Relaxed structures from a DFT study of C on N's site at the inversion domain boundary of the type IDB* on (10-10) in InN (P63mc)

They can include metastable forms and reference structures, such as a clean host or a free molecule. Learned potentials proposed many of the starting structures, and made any amorphous part.

A guest at one site (CIn144N143, charge -1), relaxed in r2SCAN:
288
Lattice="10.6427 0 0 0 11.4441 0 0 0 36.9844" pbc="T T T"
In 0.001 0.004 0.969
In 3.545 0.004 0.969
In 7.095 0.003 0.956
N 0.001 3.555 0.962
N 3.545 3.555 0.962
N 7.095 3.555 0.958
In 0 5.725 0.971
In 3.546 5.725 0.971
In 7.095 5.724 0.967
N 0 9.277 0.958
N 3.547 9.277 0.958
N 7.095 9.276 0.952
N 1.773 0.692 1.984
N 5.325 0.695 1.968
N 8.864 0.695 1.968
In 1.773 2.861 1.998
In 5.321 2.864 1.992
In 8.868 2.864 1.992
N 1.773 6.417 1.984
N 5.322 6.414 1.982
N 8.867 6.414 1.982
In 1.773 8.589 1.993
In 5.322 8.585 1.985
In 8.867 8.585 1.985
In 5.325 0.005 4.028
In 8.864 0.005 4.028
N 1.773 3.552 4.037
N 5.322 3.556 4.031
N 8.867 3.556 4.031
In 1.773 5.722 4.044
In 5.321 5.725 4.043
In 8.868 5.725 4.043
N 1.773 9.285 4.03
N 5.326 9.277 4.022
N 8.863 9.277 4.022
In 1.773 0.016 4.056
N 3.568 0.695 5.035
N 7.095 0.694 5.046
N 10.622 0.695 5.035
N -0.001 6.418 5.048
N 3.547 6.418 5.048
In 3.55 8.584 5.047
In 10.64 8.584 5.047
In 3.549 2.86 5.07
In 7.095 2.86 5.057
In 10.64 2.86 5.07
N 7.095 6.416 5.058
In 7.095 8.584 5.053
In -0.001 0.004 7.121
In 3.547 0.004 7.122
In 7.095 0.01 7.112
N 3.551 3.602 7.1
N 7.095 3.564 7.102
N 10.638 3.602 7.1
In 7.095 5.724 7.121
In 0.005 5.753 7.122
In 3.542 5.753 7.122
N 3.571 9.263 7.084
N 7.095 9.287 7.096
N 10.618 9.263 7.084
C 1.773 0.638 8.115
N 5.341 0.686 8.103
N 8.849 0.686 8.103
In 1.773 2.839 8.09
In 5.31 2.889 8.098
In 8.879 2.889 8.098
N 5.327 6.406 8.114
N 8.862 6.406 8.115
N 1.773 6.451 8.103
In 5.326 8.61 8.102
In 8.863 8.61 8.102
In 1.773 8.675 8.106
In 1.774 0.652 10.263
In 5.311 0.667 10.261
In 8.88 0.667 10.261
N 1.774 2.903 10.29
N 5.318 2.878 10.267
N 8.872 2.878 10.267
In 1.774 6.393 10.258
In 5.322 6.393 10.271
In 8.869 6.393 10.271
N 1.774 8.597 10.275
N 5.322 8.601 10.269
N 8.869 8.601 10.269
In 7.095 3.546 11.248
N 3.559 0 11.31
N 7.095 0.003 11.272
N 10.631 0 11.31
In 0.005 3.555 11.256
In 3.543 3.555 11.256
N 3.549 5.726 11.276
N 7.095 5.715 11.277
N 10.641 5.726 11.276
In 0.001 9.285 11.256
In 3.547 9.285 11.256
In 7.095 9.284 11.252
In 3.552 0.707 13.332
In 7.095 0.701 13.315
In 10.639 0.707 13.332
N 3.552 2.875 13.33
N 7.096 2.87 13.319
N 10.639 2.875 13.33
In 0.001 6.425 13.317
In 3.547 6.425 13.317
In 7.095 6.425 13.317
N 0 8.591 13.323
N 3.548 8.591 13.323
N 7.095 8.593 13.317
In 1.774 3.559 14.333
In 5.325 3.56 14.336
In 8.866 3.56 14.336
N 1.774 5.731 14.344
N 5.323 5.732 14.344
N 8.868 5.732 14.344
In 1.774 9.284 14.333
In 5.322 9.283 14.333
In 8.869 9.283 14.333
N 1.774 0.01 14.354
N 5.328 0.009 14.355
N 8.862 0.009 14.355
In 1.774 0.701 16.391
In 5.325 0.701 16.391
In 8.866 0.701 16.391
N 1.774 2.872 16.395
N 5.324 2.872 16.396
N 8.867 2.872 16.396
In 1.774 6.423 16.384
In 5.322 6.423 16.385
In 8.869 6.423 16.385
N 1.774 8.593 16.393
N 5.322 8.593 16.392
N 8.869 8.593 16.392
N -0.001 0.01 17.42
N 3.549 0.01 17.42
N 7.096 0.009 17.425
In 0 3.561 17.408
In 3.548 3.561 17.408
In 7.096 3.562 17.412
N 0 5.732 17.415
N 3.548 5.732 17.415
N 7.096 5.733 17.417
In 0 9.283 17.407
In 3.548 9.284 17.407
In 7.096 9.283 17.409
In 0 0.7 19.46
In 3.548 0.7 19.46
In 7.096 0.7 19.464
N 0 2.871 19.464
N 3.548 2.871 19.464
N 7.096 2.87 19.467
In 0 6.422 19.457
In 3.548 6.422 19.457
In 7.096 6.422 19.458
N 0 8.592 19.463
N 3.548 8.592 19.463
N 7.096 8.592 19.464
N 1.774 0.009 20.488
N 5.321 0.009 20.49
N 8.87 0.009 20.49
In 1.774 3.561 20.48
In 5.321 3.561 20.481
In 8.87 3.561 20.481
N 1.774 5.731 20.486
N 5.322 5.731 20.487
N 8.87 5.731 20.487
In 1.774 9.283 20.479
In 5.322 9.283 20.48
In 8.87 9.283 20.48
In 1.774 0.697 22.533
In 5.322 0.697 22.535
In 8.87 0.697 22.535
N 1.774 2.868 22.533
N 5.322 2.868 22.534
N 8.87 2.868 22.534
In 1.774 6.419 22.532
In 5.322 6.419 22.533
In 8.869 6.419 22.533
N 1.774 8.59 22.532
N 5.322 8.59 22.533
N 8.869 8.59 22.533
In 0.001 3.562 23.547
In 3.548 3.562 23.547
In 7.095 3.562 23.547
In 0.001 9.284 23.546
In 3.548 9.284 23.546
In 7.095 9.284 23.546
N 0.001 0.007 23.558
N 3.548 0.007 23.558
N 7.096 0.007 23.558
N 0.001 5.73 23.557
N 3.548 5.73 23.557
N 7.096 5.73 23.557
In 0 0.692 25.612
In 3.548 0.692 25.613
In 7.095 0.692 25.613
N 0 2.857 25.597
N 3.548 2.857 25.597
N 7.095 2.857 25.597
In 0 6.413 25.612
In 3.548 6.413 25.612
In 7.095 6.414 25.612
N 0 8.578 25.596
N 3.548 8.578 25.596
N 7.095 8.578 25.596
N 1.774 0.015 26.603
N 5.322 0.016 26.603
N 8.869 0.016 26.603
In 1.774 3.531 26.597
In 5.322 3.531 26.597
In 8.869 3.531 26.597
N 1.774 5.738 26.603
N 5.322 5.738 26.603
N 8.869 5.738 26.603
In 1.774 9.252 26.596
In 5.322 9.253 26.596
In 8.869 9.253 26.596
In 1.774 0.03 28.764
In 5.321 0.03 28.765
In 8.869 0.03 28.765
N 1.774 3.546 28.757
N 5.321 3.545 28.757
N 8.869 3.545 28.757
In 1.774 5.752 28.765
In 5.321 5.752 28.765
In 8.869 5.753 28.765
N 1.774 9.267 28.756
N 5.321 9.267 28.756
N 8.869 9.267 28.756
In 0 2.87 29.75
In 3.547 2.87 29.75
In 0 8.592 29.749
In 3.547 8.592 29.749
In 7.095 8.592 29.749
N 0 0.705 29.762
N 3.547 0.705 29.762
N 7.095 0.705 29.762
In 7.095 2.87 29.75
N 0 6.427 29.763
N 3.547 6.427 29.763
N 7.095 6.427 29.763
In 0 0 31.814
In 3.547 0 31.814
In 7.095 0 31.815
N 0 3.555 31.803
N 3.547 3.555 31.803
N 7.095 3.555 31.803
In 0 5.722 31.815
In 3.547 5.722 31.815
In 7.095 5.722 31.816
N 0 9.277 31.801
N 3.547 9.277 31.802
N 7.095 9.277 31.802
N 1.773 0.695 32.825
N 5.32 0.695 32.824
N 8.869 0.695 32.824
In 1.773 2.866 32.83
In 5.321 2.866 32.829
In 8.869 2.866 32.829
N 1.773 6.417 32.827
N 5.321 6.417 32.826
N 8.869 6.417 32.826
In 1.773 8.588 32.828
In 5.32 8.588 32.827
In 8.869 8.588 32.827
In 1.773 0.003 34.88
In 5.319 0.003 34.878
In 8.87 0.003 34.878
N 1.773 3.554 34.874
N 5.32 3.554 34.873
N 8.87 3.554 34.873
In 1.773 5.725 34.882
In 5.32 5.724 34.881
In 8.869 5.724 34.881
N 1.773 9.276 34.872
N 5.32 9.276 34.87
N 8.87 9.276 34.87
N 0 0.694 35.895
N 3.546 0.693 35.895
N 7.095 0.695 35.886
In 0 2.864 35.906
In 3.546 2.864 35.906
In 7.095 2.864 35.903
N 0 6.416 35.897
N 3.547 6.416 35.898
N 7.095 6.415 35.895
In 0 8.586 35.903
In 3.547 8.586 35.903
In 7.095 8.585 35.898

A guest at one site (CIn144N143, charge -1), relaxed in r2SCAN:
288
Lattice="10.6427 0 0 0 11.4441 0 0 0 36.9844" pbc="T T T"
In -0.001 0.01 0.97
In 3.549 0.009 0.967
In 7.092 0.009 0.967
N -0.001 3.562 0.95
N 3.553 3.561 0.95
N 7.088 3.561 0.95
In -0.001 5.732 0.972
In 3.547 5.73 0.972
In 7.094 5.73 0.972
N -0.001 9.283 0.961
N 3.548 9.283 0.959
N 7.093 9.283 0.959
N 1.776 0.702 1.975
N 5.32 0.701 1.985
N 8.865 0.702 1.975
In 1.776 2.873 1.982
In 5.32 2.873 1.996
In 8.865 2.873 1.982
N 1.774 6.424 1.983
N 5.32 6.423 1.988
N 8.867 6.424 1.983
In 1.774 8.592 1.994
In 5.32 8.593 1.995
In 8.867 8.592 1.994
In 1.777 0.02 4.038
In 5.321 0.019 4.046
In 8.864 0.02 4.038
N 1.781 3.565 4.006
N 5.321 3.561 4.038
N 8.861 3.565 4.006
In 1.761 5.734 4.049
In 5.321 5.73 4.049
In 8.88 5.734 4.049
N 1.783 9.294 4.03
N 5.321 9.289 4.035
N 8.859 9.294 4.03
N -0.001 0.688 5.035
N -0.001 6.467 5.046
N 3.548 0.712 5.059
N 7.093 0.712 5.059
In -0.001 2.879 5.074
In 3.536 2.884 5.067
In 7.105 2.884 5.067
N 3.545 6.42 5.06
N 7.096 6.42 5.06
In -0.001 8.618 5.056
In 3.547 8.587 5.057
In 7.095 8.587 5.057
In 3.553 0.02 7.118
In 7.089 0.02 7.118
In 0 0.055 7.114
C 0 3.575 7.111
N 3.561 3.569 7.119
N 7.081 3.569 7.119
In -0.001 5.726 7.119
In 3.534 5.731 7.126
In 7.108 5.731 7.126
N 0 9.329 7.099
N 3.557 9.301 7.098
N 7.084 9.301 7.098
N 1.789 0.654 8.13
N 5.321 0.691 8.12
N 8.853 0.654 8.13
In 1.757 2.889 8.109
In 5.321 2.9 8.114
In 8.884 2.889 8.109
N 5.321 6.408 8.107
N 1.781 6.472 8.1
N 8.861 6.472 8.1
In 5.321 8.61 8.1
In 1.772 8.657 8.103
In 8.87 8.657 8.103
In 1.773 6.4 10.248
In 8.87 6.4 10.248
In 1.779 0.656 10.277
In 5.321 0.669 10.274
In 8.864 0.656 10.277
N 1.791 2.852 10.296
N 5.322 2.874 10.283
N 8.852 2.852 10.296
In 5.322 6.383 10.262
N 1.773 8.61 10.276
N 5.322 8.591 10.269
N 8.87 8.61 10.276
In 0 3.541 11.235
In 3.547 3.549 11.265
In 7.096 3.549 11.265
N 0 5.713 11.26
N 3.543 5.717 11.271
N 7.1 5.717 11.271
In 0 9.275 11.261
In 3.551 9.27 11.257
In 7.092 9.27 11.257
N 0 11.436 11.287
N 3.556 11.431 11.288
N 7.087 11.431 11.288
In 0 0.704 13.32
In 3.55 0.698 13.323
In 7.094 0.698 13.323
N 0 2.87 13.317
N 3.552 2.865 13.333
N 7.092 2.865 13.333
In 0 6.412 13.304
In 3.547 6.418 13.313
In 7.097 6.418 13.313
N 0 8.58 13.324
N 3.549 8.584 13.323
N 7.095 8.584 13.323
N 1.773 0.003 14.345
N 8.87 0.003 14.346
In 1.772 3.553 14.332
In 5.322 3.555 14.342
In 8.871 3.553 14.332
N 1.773 5.725 14.339
N 5.322 5.727 14.342
N 8.871 5.725 14.339
In 1.774 9.275 14.332
In 5.322 9.275 14.335
In 8.87 9.275 14.332
N 5.322 0.001 14.351
In 1.774 0.696 16.385
In 5.322 0.696 16.389
In 8.87 0.696 16.385
N 1.774 2.866 16.392
N 5.322 2.866 16.4
N 8.87 2.866 16.392
In 1.773 6.418 16.38
In 5.322 6.418 16.383
In 8.87 6.418 16.38
N 1.774 8.588 16.391
N 5.322 8.588 16.393
N 8.869 8.588 16.391
N 0.001 0.005 17.416
N 3.547 0.005 17.417
N 7.097 0.005 17.417
In 0.001 3.557 17.407
In 3.546 3.557 17.409
In 7.097 3.557 17.409
N 0.001 5.728 17.413
N 3.547 5.728 17.412
N 7.097 5.728 17.412
In 0.001 9.278 17.406
In 3.548 9.278 17.407
In 7.096 9.278 17.407
In 0.001 0.696 19.458
In 3.548 0.696 19.459
In 7.096 0.696 19.459
N 0.001 2.867 19.462
N 3.547 2.867 19.463
N 7.096 2.867 19.463
In 0.001 6.418 19.455
In 3.548 6.418 19.455
In 7.096 6.418 19.455
N 0.001 8.589 19.461
N 3.548 8.588 19.462
N 7.096 8.588 19.462
N 1.774 0.006 20.486
N 5.322 0.006 20.486
N 8.87 0.006 20.486
In 1.774 3.558 20.48
In 5.322 3.558 20.479
In 8.87 3.558 20.48
N 1.774 5.728 20.484
N 5.322 5.728 20.484
N 8.87 5.728 20.484
In 1.774 9.279 20.479
In 5.322 9.279 20.479
In 8.87 9.279 20.479
In 1.774 0.694 22.532
In 5.322 0.694 22.532
In 8.869 0.694 22.532
N 1.774 2.865 22.532
N 5.322 2.865 22.531
N 8.869 2.865 22.532
In 1.774 6.416 22.531
In 5.322 6.416 22.531
In 8.869 6.416 22.531
N 1.774 8.587 22.531
N 5.322 8.587 22.531
N 8.869 8.587 22.531
In 0 3.56 23.546
In 3.548 3.56 23.545
In 7.095 3.56 23.545
In 0 9.282 23.545
In 3.548 9.282 23.545
In 7.095 9.282 23.545
N 0 0.005 23.555
N 3.548 0.005 23.555
N 7.096 0.005 23.555
N 0 5.727 23.554
N 3.548 5.727 23.554
N 7.095 5.727 23.554
In 0 0.689 25.611
In 3.548 0.689 25.611
In 7.095 0.689 25.611
N 0 2.854 25.595
N 3.548 2.854 25.595
N 7.095 2.854 25.595
In 0 6.411 25.611
In 3.548 6.411 25.611
In 7.095 6.411 25.611
N 0 8.576 25.595
N 3.548 8.576 25.595
N 7.095 8.576 25.595
N 1.774 0.013 26.602
N 5.321 0.013 26.601
N 8.869 0.013 26.602
In 1.774 3.529 26.595
In 5.321 3.529 26.595
In 8.869 3.529 26.595
N 1.774 5.736 26.601
N 5.321 5.736 26.601
N 8.869 5.736 26.601
In 1.774 9.25 26.596
In 5.321 9.25 26.596
In 8.869 9.25 26.596
In 1.773 0.029 28.764
In 5.321 0.029 28.764
In 8.869 0.029 28.764
N 1.773 3.544 28.754
N 5.321 3.544 28.754
N 8.869 3.544 28.754
In 1.773 5.751 28.764
In 5.321 5.751 28.764
In 8.869 5.751 28.764
N 1.773 9.266 28.755
N 5.321 9.266 28.755
N 8.869 9.266 28.755
In -0.001 2.869 29.749
In 3.547 2.869 29.748
In 7.095 2.869 29.748
In 3.547 8.591 29.75
In 7.095 8.591 29.75
N -0.001 0.704 29.761
N 3.547 0.704 29.76
N 7.095 0.704 29.76
N -0.001 6.426 29.762
N 3.547 6.426 29.761
N 7.095 6.426 29.761
In -0.001 8.591 29.75
In -0.001 0 31.815
In 3.546 0 31.814
In 7.095 0 31.814
N -0.001 3.555 31.8
N 3.546 3.555 31.799
N 7.095 3.555 31.799
In -0.001 5.723 31.816
In 3.547 5.723 31.815
In 7.095 5.723 31.815
N -0.001 9.277 31.802
N 3.546 9.277 31.802
N 7.095 9.277 31.802
N 1.773 0.696 32.825
N 5.321 0.696 32.823
N 8.868 0.696 32.825
In 1.773 2.867 32.827
In 5.321 2.867 32.824
In 8.868 2.867 32.827
N 1.773 6.418 32.826
N 5.321 6.418 32.825
N 8.868 6.418 32.826
In 1.773 8.589 32.83
In 5.321 8.589 32.829
In 8.868 8.589 32.83
In 1.773 0.006 34.882
In 5.32 0.005 34.879
In 8.868 0.006 34.882
N 1.774 3.557 34.869
N 5.32 3.558 34.864
N 8.867 3.557 34.869
In 1.773 5.728 34.883
In 5.32 5.728 34.882
In 8.868 5.728 34.883
N 1.773 9.279 34.873
N 5.32 9.279 34.872
N 8.868 9.279 34.873
N -0.001 0.697 35.894
N 3.548 0.697 35.893
N 7.093 0.697 35.893
In -0.001 2.869 35.899
In 3.549 2.869 35.899
In 7.091 2.869 35.899
N -0.001 6.42 35.896
N 3.547 6.42 35.897
N 7.093 6.42 35.897
In -0.001 8.591 35.906
In 3.547 8.59 35.905
In 7.094 8.59 35.905

A guest at one site (CIn144N143, charge -1), relaxed in r2SCAN:
288
Lattice="10.6427 0 0 0 11.4441 0 0 0 36.9844" pbc="T T T"
In 0 0.023 0.98
In 3.552 0.011 0.955
In 7.091 0.011 0.955
N 0 3.56 0.965
N 3.548 3.563 0.959
N 7.095 3.563 0.959
In 0 5.729 0.971
In 3.547 5.731 0.97
In 7.096 5.731 0.97
N 0 9.293 0.957
N 3.553 9.283 0.951
N 7.09 9.283 0.951
N 1.794 0.703 1.961
N 5.321 0.702 1.973
N 8.848 0.703 1.961
In 1.775 2.871 2.005
In 5.321 2.872 1.991
In 8.868 2.871 2.005
N 1.774 6.43 1.975
N 5.321 6.423 1.986
N 8.869 6.43 1.975
In 1.776 8.599 1.983
In 5.321 8.594 1.988
In 8.867 8.599 1.983
In 1.76 0.017 4.044
In 5.321 0.015 4.032
In 8.882 0.017 4.043
N 1.782 3.609 4.03
N 5.321 3.564 4.035
N 8.861 3.609 4.03
In 5.321 5.731 4.043
In 1.772 5.763 4.041
In 8.871 5.763 4.041
N 1.792 9.267 4.022
N 5.321 9.286 4.03
N 8.85 9.267 4.022
In 3.536 2.866 5.044
In 7.106 2.866 5.044
C 0 0.702 5.061
N 3.566 0.702 5.051
N 7.076 0.702 5.051
In 0 2.858 5.052
N 3.555 6.427 5.067
N 7.088 6.427 5.067
N 0 6.455 5.063
In 0 8.633 5.053
In 3.551 8.593 5.053
In 7.091 8.593 5.053
In 0 0.015 7.101
In 3.539 0.023 7.106
In 7.104 0.023 7.106
N 0 3.609 7.12
N 3.544 3.563 7.106
N 7.099 3.563 7.106
In 3.547 5.728 7.116
In 7.096 5.728 7.116
In 0 5.759 7.116
N 0 9.273 7.129
N 3.549 9.298 7.106
N 7.093 9.298 7.106
N 1.781 0.675 8.143
N 5.321 0.679 8.111
N 8.862 0.675 8.143
In 1.761 2.881 8.096
In 5.321 2.883 8.093
In 8.881 2.881 8.096
N 1.782 6.415 8.116
N 5.321 6.41 8.111
N 8.86 6.415 8.116
In 1.778 8.621 8.106
In 5.321 8.62 8.098
In 8.865 8.621 8.106
In 1.778 0.668 10.28
In 5.321 0.664 10.263
In 8.865 0.668 10.28
N 1.773 2.878 10.273
N 5.321 2.873 10.266
N 8.869 2.878 10.273
In 1.775 6.388 10.267
In 5.321 6.389 10.264
In 8.868 6.388 10.267
N 1.776 8.595 10.277
N 5.321 8.596 10.269
N 8.867 8.595 10.277
In 3.548 3.549 11.25
In 7.094 3.549 11.25
In 0 3.552 11.253
N 0 5.718 11.277
N 3.55 5.715 11.277
N 7.093 5.715 11.277
In 0 9.274 11.254
In 3.549 9.273 11.256
In 7.093 9.273 11.256
N 0 11.438 11.288
N 3.554 11.437 11.288
N 7.089 11.437 11.288
In 0 0.7 13.324
In 3.55 0.7 13.324
In 7.092 0.7 13.324
N 0 2.868 13.321
N 3.549 2.868 13.319
N 7.094 2.868 13.319
In 0 6.422 13.317
In 3.548 6.42 13.318
In 7.094 6.42 13.318
N 0 8.589 13.321
N 3.549 8.587 13.322
N 7.094 8.587 13.322
N 1.775 0.005 14.347
N 8.868 0.005 14.347
In 1.774 3.556 14.332
In 5.321 3.556 14.333
In 8.868 3.556 14.332
N 1.774 5.727 14.343
N 5.321 5.727 14.344
N 8.869 5.727 14.343
In 1.774 9.278 14.333
In 5.321 9.278 14.336
In 8.869 9.278 14.333
N 5.321 0.004 14.351
In 1.774 0.698 16.388
In 5.321 0.698 16.39
In 8.868 0.698 16.388
N 1.774 2.868 16.39
N 5.321 2.869 16.391
N 8.869 2.868 16.39
In 1.774 6.42 16.385
In 5.321 6.42 16.386
In 8.869 6.42 16.385
N 1.774 8.59 16.39
N 5.321 8.59 16.392
N 8.869 8.59 16.39
N 0 0.007 17.415
N 3.547 0.007 17.417
N 7.096 0.007 17.417
In 0 3.558 17.407
In 3.547 3.559 17.408
In 7.095 3.559 17.408
N 0 5.729 17.413
N 3.547 5.729 17.414
N 7.095 5.729 17.414
In 0 9.28 17.407
In 3.547 9.28 17.408
In 7.095 9.28 17.408
In 0 0.697 19.459
In 3.547 0.697 19.46
In 7.095 0.697 19.46
N 0 2.868 19.46
N 3.547 2.868 19.461
N 7.095 2.868 19.461
In 0 6.419 19.457
In 3.547 6.419 19.458
In 7.095 6.419 19.458
N 0 8.59 19.46
N 3.547 8.59 19.461
N 7.095 8.59 19.461
N 1.773 0.006 20.485
N 5.321 0.006 20.485
N 8.869 0.006 20.485
In 1.774 3.558 20.48
In 5.321 3.558 20.48
In 8.869 3.558 20.48
N 1.774 5.729 20.484
N 5.321 5.729 20.484
N 8.869 5.729 20.484
In 1.774 9.28 20.48
In 5.321 9.28 20.48
In 8.869 9.28 20.48
In 1.774 0.694 22.533
In 5.321 0.694 22.533
In 8.869 0.694 22.533
N 1.774 2.865 22.53
N 5.321 2.865 22.53
N 8.869 2.865 22.53
In 1.774 6.416 22.532
In 5.321 6.416 22.532
In 8.869 6.416 22.532
N 1.774 8.587 22.53
N 5.321 8.587 22.53
N 8.869 8.587 22.53
In 0 3.559 23.546
In 3.547 3.559 23.546
In 7.095 3.559 23.546
In 0 9.281 23.546
In 3.547 9.281 23.546
In 7.095 9.281 23.546
N 0 0.004 23.554
N 3.547 0.004 23.554
N 7.095 0.004 23.554
N 0 5.726 23.554
N 3.547 5.726 23.554
N 7.095 5.726 23.554
In 0 0.688 25.611
In 3.547 0.688 25.612
In 7.095 0.688 25.612
N 0 2.853 25.594
N 3.547 2.853 25.594
N 7.095 2.853 25.594
In 0 6.409 25.612
In 3.548 6.409 25.612
In 7.095 6.409 25.612
N 0 8.574 25.593
N 3.548 8.574 25.593
N 7.095 8.574 25.593
N 1.774 0.011 26.599
N 5.321 0.011 26.6
N 8.869 0.011 26.599
In 1.774 3.526 26.597
In 5.321 3.526 26.597
In 8.869 3.526 26.597
N 1.774 5.733 26.601
N 5.321 5.733 26.601
N 8.869 5.733 26.601
In 1.774 9.248 26.596
In 5.321 9.248 26.596
In 8.869 9.248 26.596
In 1.773 0.027 28.763
In 5.321 0.027 28.764
In 8.869 0.027 28.763
N 1.773 3.542 28.754
N 5.321 3.542 28.755
N 8.869 3.542 28.754
In 1.773 5.748 28.765
In 5.321 5.748 28.765
In 8.869 5.748 28.765
N 1.773 9.263 28.753
N 5.321 9.263 28.753
N 8.869 9.263 28.753
In 0 8.589 29.749
In 3.547 8.589 29.748
In 7.096 8.589 29.748
N 0 0.702 29.758
N 3.547 0.702 29.757
N 7.096 0.702 29.757
In 0 2.867 29.751
In 3.547 2.867 29.75
In 7.095 2.867 29.75
N 0 6.424 29.761
N 3.547 6.424 29.76
N 7.095 6.424 29.76
In 0 0 31.814
In 3.546 -0.001 31.812
In 7.097 -0.001 31.812
N 0 3.554 31.801
N 3.546 3.554 31.801
N 7.096 3.554 31.801
In 0 5.721 31.817
In 3.547 5.721 31.816
In 7.096 5.721 31.816
N 0 9.276 31.799
N 3.546 9.276 31.798
N 7.096 9.276 31.798
N 1.773 0.695 32.822
N 5.321 0.696 32.813
N 8.869 0.695 32.822
In 1.773 2.866 32.832
In 5.321 2.867 32.829
In 8.869 2.866 32.832
N 1.774 6.417 32.825
N 5.321 6.417 32.823
N 8.869 6.417 32.825
In 1.773 8.589 32.829
In 5.321 8.587 32.825
In 8.869 8.589 32.829
In 1.772 0.007 34.882
In 5.321 0.005 34.869
In 8.87 0.007 34.882
N 1.772 3.558 34.873
N 5.321 3.558 34.87
N 8.87 3.558 34.873
In 1.773 5.728 34.884
In 5.321 5.727 34.881
In 8.87 5.728 34.884
N 1.773 9.28 34.87
N 5.321 9.278 34.864
N 8.869 9.28 34.87
N 0 0.698 35.894
N 3.552 0.699 35.88
N 7.091 0.699 35.88
In 0 2.867 35.911
In 3.547 2.868 35.905
In 7.095 2.869 35.905
N 0 6.422 35.896
N 3.548 6.419 35.895
N 7.094 6.419 35.895
In 0 8.594 35.906
In 3.549 8.59 35.899
In 7.094 8.59 35.899
